Relaxed surfaces of Ti5Nb4B18Pt6 (R-3m)

Miller indices refer to the conventional cell with roughly a = 3.0 Å, c = 127.4 Å. A slab's termination, or an adsorbate's site, needn't be the most stable one. Unless it was free, the lattice is the bulk crystal's, which may come from another functional.

A (0001) slab (18 B, 4 Nb, 6 Pt and 5 Ti atoms), relaxed in RPBE:
33
Lattice="3.0645 0 0 -1.5323 2.6539 0 0 0 55.3803" pbc="T T F"
Pt 0 0 7.415
Pt 0 1.769 9.675
B 0 0 10.853
Pt 0 1.769 12.37
Nb 0 0 14.594
B 1.532 0.885 16.246
B 0 1.769 16.23
Ti 0 0 17.842
B 1.532 0.885 19.465
B 0 1.769 19.455
Ti 0 0 21.095
B 1.532 0.885 22.682
B 0 1.769 22.677
Nb 0 0 24.389
B 1.532 0.885 26.088
B 0 1.769 26.091
Ti 0 0 27.69
B 1.532 0.885 29.289
B 0 1.769 29.292
Nb 0 0 30.991
B 1.532 0.885 32.703
B 0 1.769 32.699
Ti 0 0 34.285
B 1.532 0.885 35.925
B 0 1.769 35.915
Ti 0 0 37.539
B 0 1.769 39.135
B 1.532 0.885 39.15
Nb 0 0 40.786
Pt 1.532 0.885 43.01
B 0 0 44.527
Pt 1.532 0.885 45.705
Pt 0 0 47.966

A (0001) slab with O added as an adsorbate (54 B, 12 Nb, 1 O, 18 Pt and 15 Ti atoms), relaxed in RPBE with the first 93 atoms held:
100
Lattice="0 5.3079 0 -4.5968 2.6539 0 0 0 55.3803" pbc="T T F"
Pt 0 0 6.165
Pt -1.532 2.654 6.165
Pt -3.065 5.308 6.165
Pt -3.065 1.769 8.425
Pt 0 1.769 8.425
Pt -1.532 4.423 8.425
B 0 0 9.603
B -1.532 2.654 9.603
B -3.065 5.308 9.603
Pt -3.065 1.769 11.12
Pt 0 1.769 11.12
Pt -1.532 4.423 11.12
Nb 0 0 13.344
Nb -1.532 2.654 13.344
Nb -3.065 5.308 13.344
B -1.532 0.885 14.996
B -3.065 1.769 14.98
B 0 1.769 14.98
B -3.065 3.539 14.996
B 0 3.539 14.996
B -1.532 4.423 14.98
Ti 0 0 16.592
Ti -1.532 2.654 16.592
Ti -3.065 5.308 16.592
B -1.532 0.885 18.215
B -3.065 1.769 18.205
B 0 1.769 18.205
B -3.065 3.539 18.215
B 0 3.539 18.215
B -1.532 4.423 18.205
Ti 0 0 19.845
Ti -1.532 2.654 19.845
Ti -3.065 5.308 19.845
B -1.532 0.885 21.432
B -3.065 1.769 21.427
B 0 1.769 21.427
B -3.065 3.539 21.432
B 0 3.539 21.432
B -1.532 4.423 21.427
Nb 0 0 23.139
Nb -1.532 2.654 23.139
Nb -3.065 5.308 23.139
B -1.532 0.885 24.838
B -3.065 1.769 24.841
B 0 1.769 24.841
B -3.065 3.539 24.838
B 0 3.539 24.838
B -1.532 4.423 24.841
Ti 0 0 26.44
Ti -1.532 2.654 26.44
Ti -3.065 5.308 26.44
B -1.532 0.885 28.039
B -3.065 1.769 28.042
B 0 1.769 28.042
B -3.065 3.539 28.039
B 0 3.539 28.039
B -1.532 4.423 28.042
Nb 0 0 29.741
Nb -1.532 2.654 29.741
Nb -3.065 5.308 29.741
B -3.065 1.769 31.449
B 0 1.769 31.449
B -1.532 4.423 31.449
B -1.532 0.885 31.453
B -3.065 3.539 31.453
B 0 3.539 31.453
Ti 0 0 33.035
Ti -1.532 2.654 33.035
Ti -3.065 5.308 33.035
B -1.532 0.885 34.675
B -3.065 1.769 34.665
B 0 1.769 34.665
B -3.065 3.539 34.675
B 0 3.539 34.675
B -1.532 4.423 34.665
Ti 0 0 36.289
Ti -1.532 2.654 36.289
Ti -3.065 5.308 36.289
B -1.532 0.885 37.9
B -3.065 1.769 37.885
B 0 1.769 37.885
B -3.065 3.539 37.9
B 0 3.539 37.9
B -1.532 4.423 37.885
Nb 0 0 39.536
Nb -1.532 2.654 39.536
Nb -3.065 5.308 39.536
Pt -1.532 0.885 41.76
Pt -3.065 3.539 41.76
Pt 0 3.539 41.76
B 0 0 43.277
B -1.532 2.654 43.277
B -3.065 5.308 43.277
Pt -1.532 0.89 44.469
Pt -3.069 3.536 44.469
Pt -4.593 6.19 44.469
Pt -1.532 2.51 46.788
Pt -4.472 2.726 46.788
Pt -3.189 5.38 46.788
O -1.532 4.423 47.534

A (0001) slab with O added as an adsorbate (54 B, 12 Nb, 1 O, 18 Pt and 15 Ti atoms), relaxed in RPBE with the first 93 atoms held:
100
Lattice="0 5.3079 0 -4.5968 2.6539 0 0 0 55.3803" pbc="T T F"
Pt 0 0 6.165
Pt -1.532 2.654 6.165
Pt -3.065 5.308 6.165
Pt -3.065 1.769 8.425
Pt 0 1.769 8.425
Pt -1.532 4.423 8.425
B 0 0 9.603
B -1.532 2.654 9.603
B -3.065 5.308 9.603
Pt -3.065 1.769 11.12
Pt 0 1.769 11.12
Pt -1.532 4.423 11.12
Nb 0 0 13.344
Nb -1.532 2.654 13.344
Nb -3.065 5.308 13.344
B -1.532 0.885 14.996
B -3.065 1.769 14.98
B 0 1.769 14.98
B -3.065 3.539 14.996
B 0 3.539 14.996
B -1.532 4.423 14.98
Ti 0 0 16.592
Ti -1.532 2.654 16.592
Ti -3.065 5.308 16.592
B -1.532 0.885 18.215
B -3.065 1.769 18.205
B 0 1.769 18.205
B -3.065 3.539 18.215
B 0 3.539 18.215
B -1.532 4.423 18.205
Ti 0 0 19.845
Ti -1.532 2.654 19.845
Ti -3.065 5.308 19.845
B -1.532 0.885 21.432
B -3.065 1.769 21.427
B 0 1.769 21.427
B -3.065 3.539 21.432
B 0 3.539 21.432
B -1.532 4.423 21.427
Nb 0 0 23.139
Nb -1.532 2.654 23.139
Nb -3.065 5.308 23.139
B -1.532 0.885 24.838
B -3.065 1.769 24.841
B 0 1.769 24.841
B -3.065 3.539 24.838
B 0 3.539 24.838
B -1.532 4.423 24.841
Ti 0 0 26.44
Ti -1.532 2.654 26.44
Ti -3.065 5.308 26.44
B -1.532 0.885 28.039
B -3.065 1.769 28.042
B 0 1.769 28.042
B -3.065 3.539 28.039
B 0 3.539 28.039
B -1.532 4.423 28.042
Nb 0 0 29.741
Nb -1.532 2.654 29.741
Nb -3.065 5.308 29.741
B -3.065 1.769 31.449
B 0 1.769 31.449
B -1.532 4.423 31.449
B -1.532 0.885 31.453
B -3.065 3.539 31.453
B 0 3.539 31.453
Ti 0 0 33.035
Ti -1.532 2.654 33.035
Ti -3.065 5.308 33.035
B -1.532 0.885 34.675
B -3.065 1.769 34.665
B 0 1.769 34.665
B -3.065 3.539 34.675
B 0 3.539 34.675
B -1.532 4.423 34.665
Ti 0 0 36.289
Ti -1.532 2.654 36.289
Ti -3.065 5.308 36.289
B -1.532 0.885 37.9
B -3.065 1.769 37.885
B 0 1.769 37.885
B -3.065 3.539 37.9
B 0 3.539 37.9
B -1.532 4.423 37.885
Nb 0 0 39.536
Nb -1.532 2.654 39.536
Nb -3.065 5.308 39.536
Pt -1.532 0.885 41.76
Pt -3.065 3.539 41.76
Pt 0 3.539 41.76
B 0 0 43.277
B -1.532 2.654 43.277
B -3.065 5.308 43.277
Pt -1.532 0.885 44.46
Pt -3.065 3.539 44.468
Pt 0 3.539 44.468
Pt -4.476 2.584 46.803
Pt -1.532 2.793 46.803
Pt -3.185 5.238 46.803
O -1.532 0.885 47.55

A (0001) slab (54 B, 12 Nb, 18 Pt and 15 Ti atoms), relaxed in RPBE with the first 93 atoms held:
99
Lattice="0 5.3079 0 -4.5968 2.6539 0 0 0 55.3803" pbc="T T F"
Pt 0 0 6.165
Pt -1.532 2.654 6.165
Pt -3.065 5.308 6.165
Pt -3.065 1.769 8.425
Pt 0 1.769 8.425
Pt -1.532 4.423 8.425
B 0 0 9.603
B -1.532 2.654 9.603
B -3.065 5.308 9.603
Pt -3.065 1.769 11.12
Pt 0 1.769 11.12
Pt -1.532 4.423 11.12
Nb 0 0 13.344
Nb -1.532 2.654 13.344
Nb -3.065 5.308 13.344
B -1.532 0.885 14.996
B -3.065 1.769 14.98
B 0 1.769 14.98
B -3.065 3.539 14.996
B 0 3.539 14.996
B -1.532 4.423 14.98
Ti 0 0 16.592
Ti -1.532 2.654 16.592
Ti -3.065 5.308 16.592
B -1.532 0.885 18.215
B -3.065 1.769 18.205
B 0 1.769 18.205
B -3.065 3.539 18.215
B 0 3.539 18.215
B -1.532 4.423 18.205
Ti 0 0 19.845
Ti -1.532 2.654 19.845
Ti -3.065 5.308 19.845
B -1.532 0.885 21.432
B -3.065 1.769 21.427
B 0 1.769 21.427
B -3.065 3.539 21.432
B 0 3.539 21.432
B -1.532 4.423 21.427
Nb 0 0 23.139
Nb -1.532 2.654 23.139
Nb -3.065 5.308 23.139
B -1.532 0.885 24.838
B -3.065 1.769 24.841
B 0 1.769 24.841
B -3.065 3.539 24.838
B 0 3.539 24.838
B -1.532 4.423 24.841
Ti 0 0 26.44
Ti -1.532 2.654 26.44
Ti -3.065 5.308 26.44
B -1.532 0.885 28.039
B -3.065 1.769 28.042
B 0 1.769 28.042
B -3.065 3.539 28.039
B 0 3.539 28.039
B -1.532 4.423 28.042
Nb 0 0 29.741
Nb -1.532 2.654 29.741
Nb -3.065 5.308 29.741
B -3.065 1.769 31.449
B 0 1.769 31.449
B -1.532 4.423 31.449
B -1.532 0.885 31.453
B -3.065 3.539 31.453
B 0 3.539 31.453
Ti 0 0 33.035
Ti -1.532 2.654 33.035
Ti -3.065 5.308 33.035
B -1.532 0.885 34.675
B -3.065 1.769 34.665
B 0 1.769 34.665
B -3.065 3.539 34.675
B 0 3.539 34.675
B -1.532 4.423 34.665
Ti 0 0 36.289
Ti -1.532 2.654 36.289
Ti -3.065 5.308 36.289
B -1.532 0.885 37.9
B -3.065 1.769 37.885
B 0 1.769 37.885
B -3.065 3.539 37.9
B 0 3.539 37.9
B -1.532 4.423 37.885
Nb 0 0 39.536
Nb -1.532 2.654 39.536
Nb -3.065 5.308 39.536
Pt -1.532 0.885 41.76
Pt -3.065 3.539 41.76
Pt 0 3.539 41.76
B 0 0 43.277
B -1.532 2.654 43.277
B -3.065 5.308 43.277
Pt -3.06 3.541 44.465
Pt -0.004 3.541 44.465
Pt -1.532 6.187 44.465
Pt -1.532 2.232 46.797
Pt -4.232 2.865 46.797
Pt -3.43 5.519 46.797
